Relaxed structures: Pbca ZnSb(100) on F-43m BN(100)

1 cell of ZnSb(100) on 10 of BN(100), with [001] along [02-1]; the film is strained by +5.0% and −0.3% in the plane and −1.5% along its normal. The learned potential PET-MAD placed the film on the substrate, for up to three pairs of terminations. DFT then relaxed up to 6 Å on each side of the interface, with the rest of the substrate held and the rest of the film rigid, and the same atoms of each slab alone.

The strained slab of Pbca ZnSb(100) alone (32 Sb and 32 Zn atoms), relaxed in r2SCAN+rVV10:
64
Lattice="-2.5531 7.6592 0 -7.6592 -2.5531 0 0 0 38.4" pbc="T T F"
Sb -4.956 0.414 7.386
Sb -8.853 3.369 7.389
Zn -3.861 2.335 8.731
Zn -3.221 6.805 8.733
Zn -6.99 0.011 9.029
Zn -6.981 4.269 9.027
Sb -3.268 -0.927 9.257
Sb -1.739 3.836 9.259
Sb -6.972 -2.134 10.717
Sb -5.71 2.542 10.715
Zn -3.539 0.908 11.347
Zn -2.619 5.468 11.349
Zn -8.018 1.548 11.768
Zn -7.08 6.117 11.767
Sb -1.154 1.633 12.453
Sb -4.964 4.617 12.454
Sb -4.965 0.349 13.746
Sb -8.806 3.322 13.747
Zn -4.178 2.853 14.385
Zn -3.279 7.411 14.384
Zn -7.372 -0.328 14.825
Zn -6.472 4.221 14.82
Sb -3.133 -0.934 15.462
Sb -1.849 3.752 15.464
Sb -6.962 -2.209 16.798
Sb -5.678 2.478 16.8
Zn -3.543 0.947 17.435
Zn -2.642 5.501 17.437
Zn -8.009 1.577 17.876
Zn -7.107 6.132 17.875
Sb -1.133 1.628 18.514
Sb -4.973 4.599 18.515
Sb -4.965 0.349 19.85
Sb -8.806 3.322 19.851
Zn -4.178 2.853 20.489
Zn -3.279 7.411 20.488
Zn -7.372 -0.328 20.929
Zn -6.472 4.221 20.924
Sb -3.133 -0.934 21.566
Sb -1.849 3.752 21.568
Sb -6.962 -2.209 22.901
Sb -5.678 2.478 22.904
Zn -3.543 0.947 23.539
Zn -2.642 5.501 23.541
Zn -8.009 1.577 23.98
Zn -7.107 6.132 23.978
Sb -1.133 1.628 24.617
Sb -4.973 4.599 24.619
Sb -4.965 0.349 25.954
Sb -8.806 3.322 25.955
Zn -4.168 2.834 26.611
Zn -3.268 7.393 26.614
Zn -7.367 -0.354 27
Zn -6.459 4.201 26.993
Sb -3.136 -0.874 27.704
Sb -1.875 3.804 27.709
Sb -7.085 -2.214 29.109
Sb -5.567 2.544 29.107
Zn -3.178 1.28 29.367
Zn -3.134 5.555 29.376
Zn -7.663 1 29.661
Zn -7.034 5.463 29.66
Sb -1.128 1.637 30.993
Sb -4.985 4.597 30.996

The interface (80 B, 80 N, 32 Sb and 32 Zn atoms), relaxed in r2SCAN+rVV10:
224
Lattice="-2.5531 7.6592 0 -7.6592 -2.5531 0 0 0 51.84" pbc="T T F"
N -5.109 -1.272 6.584
N -7.662 1.281 6.584
N -2.555 1.281 6.584
N -5.109 3.834 6.584
N -2.556 6.387 6.584
B -6.102 -1.276 7.537
B -4.116 -1.275 7.537
B -8.655 1.277 7.537
B -6.669 1.278 7.537
B -3.549 1.277 7.537
B -1.563 1.278 7.537
B -9.222 3.831 7.537
B -6.102 3.83 7.537
B -4.116 3.831 7.537
B -3.549 6.383 7.537
N -6.384 0 8.362
N -3.83 0 8.362
N -1.278 0 8.362
N -8.937 2.553 8.362
N -6.383 2.553 8.362
N -3.831 2.553 8.362
N -1.277 2.553 8.362
N -8.936 5.106 8.362
N -6.384 5.106 8.362
N -3.83 5.106 8.362
B -7.659 -2.532 9.286
B -7.659 -0.02 9.287
B -5.106 0.021 9.286
B -2.553 -0.02 9.287
B -5.106 2.533 9.287
B -7.659 2.574 9.286
B -2.553 2.574 9.286
B -7.659 5.086 9.287
B -5.106 5.127 9.286
B -2.553 5.086 9.287
N -7.66 -1.277 10.177
N -5.107 -1.276 10.167
N -7.66 1.277 10.167
N -5.107 1.276 10.177
N -2.554 1.277 10.167
N -7.66 3.829 10.177
N -5.107 3.83 10.167
N -2.554 3.829 10.177
N -5.107 6.383 10.177
N -2.554 6.383 10.167
B -6.383 -1.276 11.076
B -3.83 -1.276 11.076
B -6.383 1.276 11.076
B -3.83 1.276 11.076
B -1.276 1.277 11.076
B -8.936 3.83 11.076
B -6.383 3.83 11.076
B -3.83 3.83 11.076
B -1.276 3.83 11.076
B -3.83 6.383 11.076
N -6.383 0 11.979
N -3.83 0 11.979
N -1.276 0 11.979
N -8.936 2.553 11.979
N -6.383 2.553 11.979
N -3.83 2.553 11.979
N -1.276 2.553 11.979
N -8.936 5.106 11.979
N -6.383 5.106 11.979
N -3.83 5.106 11.979
B -7.659 0 12.882
B -5.106 0 12.882
B -2.553 0 12.882
B 0 0 12.882
B -7.659 2.553 12.882
B -5.106 2.553 12.882
B -2.553 2.553 12.882
B -7.659 5.106 12.882
B -5.106 5.106 12.882
B -2.553 5.106 12.882
N -7.659 -1.276 13.784
N -5.106 -1.276 13.784
N -7.659 1.276 13.784
N -5.106 1.277 13.784
N -2.553 1.276 13.784
N -7.659 3.83 13.784
N -5.106 3.83 13.784
N -2.553 3.83 13.784
N -5.106 6.383 13.784
N -2.553 6.383 13.784
B -6.383 -1.276 14.687
B -3.83 -1.276 14.687
B -6.383 1.276 14.687
B -3.83 1.276 14.687
B -1.276 1.277 14.687
B -8.936 3.83 14.687
B -6.383 3.83 14.687
B -3.83 3.83 14.687
B -1.276 3.83 14.687
B -3.83 6.383 14.687
N -6.383 0 15.589
N -3.83 0 15.589
N -1.276 0 15.589
N -8.936 2.553 15.589
N -6.383 2.553 15.589
N -3.83 2.553 15.589
N -1.276 2.553 15.589
N -8.936 5.106 15.589
N -6.383 5.106 15.589
N -3.83 5.106 15.589
B -7.659 0 16.492
B -5.106 0 16.492
B -2.553 0 16.492
B 0 0 16.492
B -7.659 2.553 16.492
B -5.106 2.553 16.492
B -2.553 2.553 16.492
B -7.659 5.106 16.492
B -5.106 5.106 16.492
B -2.553 5.106 16.492
N -7.652 -1.273 17.37
N -5.094 -1.275 17.38
N -7.664 1.275 17.413
N -5.125 1.284 17.388
N -2.556 1.28 17.372
N -7.654 3.824 17.4
N -5.103 3.841 17.403
N -2.549 3.824 17.418
N -5.104 6.381 17.407
N -2.556 6.371 17.39
B -6.362 -1.278 18.253
B -3.831 -1.247 18.31
B -8.914 1.232 18.343
B -6.414 1.287 18.313
B -3.838 1.287 18.256
B -1.267 1.279 18.269
B -8.951 3.799 18.283
B -6.364 3.847 18.312
B -3.844 3.811 18.318
B -3.821 6.391 18.314
N -8.93 5.099 19.139
N -6.37 -0.062 19.214
N -3.85 0.048 19.173
N -1.267 0.01 19.161
N -3.851 2.528 19.189
N -1.253 2.491 19.21
N -6.384 2.615 19.233
N -6.376 5.157 19.247
N -8.941 2.553 19.255
N -3.822 5.118 19.28
B -7.655 -2.359 19.937
B -5.108 0.266 19.961
B -5.118 2.356 20.016
B -2.53 4.732 20.001
B -7.682 4.916 19.996
B -2.555 0.203 20.131
B -2.525 2.325 20.119
B -7.636 -0.245 20.204
B -7.663 2.757 20.249
B -5.101 5.416 20.18
N -7.577 -1.553 21.044
N -5.239 1.263 20.969
N -2.49 3.67 20.975
N -5.12 6.612 20.984
N -7.716 4.053 21.056
Sb -7.388 1.226 21.835
Sb -4.17 3.831 22.203
Zn -1.043 0.797 22.558
Zn -7.943 4.087 22.939
Zn -5.529 6.571 22.866
Zn -3.91 1.447 23.297
Sb -5.39 -0.72 23.68
Sb -2.974 5.942 23.719
Sb -1.543 2.106 24.874
Sb -6.354 3.431 24.958
Zn -5.06 5.652 25.551
Zn -6.783 -1.333 25.87
Zn -5.457 1.014 25.904
Zn -2.462 4.521 25.961
Sb -2.926 0.386 26.659
Sb -8.442 3.975 26.746
Sb -7.13 0.295 28.021
Sb -4.155 4.138 28.022
Zn -1.002 0.716 28.661
Zn -6.662 4.922 28.66
Zn -3.473 1.731 29.095
Zn -8.033 2.627 29.1
Sb -5.005 -0.4 29.737
Sb -2.877 5.973 29.739
Sb -1.602 2.142 31.075
Sb -6.282 3.428 31.073
Zn -6.756 -1.201 31.71
Zn -4.752 5.558 31.712
Zn -5.383 1.092 32.15
Zn -2.28 4.546 32.152
Sb -2.876 0.305 32.79
Sb -8.407 4.121 32.789
Sb -7.13 0.295 34.125
Sb -4.155 4.138 34.126
Zn -1.002 0.716 34.764
Zn -6.662 4.922 34.764
Zn -3.473 1.731 35.199
Zn -8.033 2.627 35.204
Sb -5.005 -0.4 35.841
Sb -2.877 5.973 35.843
Sb -1.602 2.142 37.179
Sb -6.282 3.428 37.177
Zn -6.756 -1.201 37.814
Zn -4.752 5.558 37.816
Zn -5.383 1.092 38.254
Zn -2.28 4.546 38.255
Sb -2.876 0.305 38.894
Sb -8.407 4.121 38.892
Sb -7.13 0.295 40.229
Sb -4.155 4.138 40.23
Zn -0.981 0.72 40.886
Zn -6.641 4.924 40.889
Zn -3.45 1.733 41.268
Zn -8.009 2.639 41.275
Sb -5.055 -0.434 41.98
Sb -2.934 5.963 41.984
Sb -1.589 2.013 43.382
Sb -6.352 3.529 43.384
Zn -6.803 -1.693 43.642
Zn -5.09 5.92 43.651
Zn -4.804 1.435 43.935
Zn -1.611 4.616 43.936
Sb -2.882 0.316 45.272
Sb -8.412 4.112 45.269
